Relaxed point defects in GaZrSc2 (P4/mmm)

Each is one defect in a periodic cell, named by the atoms that it adds and removes. Nearby atoms may have rearranged, and its site needn't be the most stable one. Unless it was free, the lattice is the bulk crystal's, which may come from another functional.

One interstitial N atom (Ga12NSc24Zr12, net moment 22.2 μB), relaxed in r2SCAN with the lattice free:
49
Lattice="8.7062 0 0 -4.3531 -4.3531 13.2936 -17.4125 -17.4125 26.5872" pbc="T T T"
Zr -2.181 -2.185 4.43
Zr 2.172 -2.185 4.424
Sc -0.001 -2.185 6.637
Sc 4.344 -2.185 6.637
Ga -4.358 -4.362 8.848
Ga -0.005 -4.362 8.848
Sc -4.354 -6.538 11.059
Sc -0.009 -6.538 11.059
Sc -2.181 -4.37 11.056
Sc 2.172 -4.358 11.059
Zr -6.534 -6.538 13.266
Zr -2.181 -6.538 13.272
Ga -4.348 -4.352 13.279
Ga -0.014 -4.352 13.279
Sc -6.534 -8.704 15.495
Sc -2.181 -8.717 15.495
Sc -4.369 -6.538 15.495
Sc 0.006 -6.538 15.495
Zr -10.888 -10.892 17.708
Zr -6.534 -10.892 17.717
Ga -8.72 -8.724 17.71
Ga -4.348 -8.724 17.71
Sc -8.703 -10.892 19.933
Sc -4.366 -10.892 19.933
Sc -6.534 -8.719 19.931
Sc -2.181 -8.707 19.933
Ga -13.064 -13.068 22.142
Ga -8.711 -13.068 22.142
Zr -10.888 -10.892 22.136
Zr -6.534 -10.892 22.142
Sc -13.057 -15.245 24.35
Sc -8.719 -15.245 24.35
Sc -6.534 -13.06 24.35
Sc -10.888 -13.072 24.353
Zr -15.241 -15.245 26.575
Zr -10.888 -15.245 26.566
Ga -13.074 -13.078 26.573
Ga -8.702 -13.078 26.573
Sc -15.241 -17.419 28.788
Sc -10.888 -17.432 28.788
N -15.241 -15.245 28.788
Sc -13.066 -15.245 28.788
Sc -8.709 -15.245 28.788
Ga -17.408 -17.412 31.004
Ga -13.074 -17.412 31.004
Sc -15.241 -17.429 33.227
Sc -10.888 -17.417 33.224
Zr -19.594 -19.598 35.441
Zr -15.241 -19.598 35.435
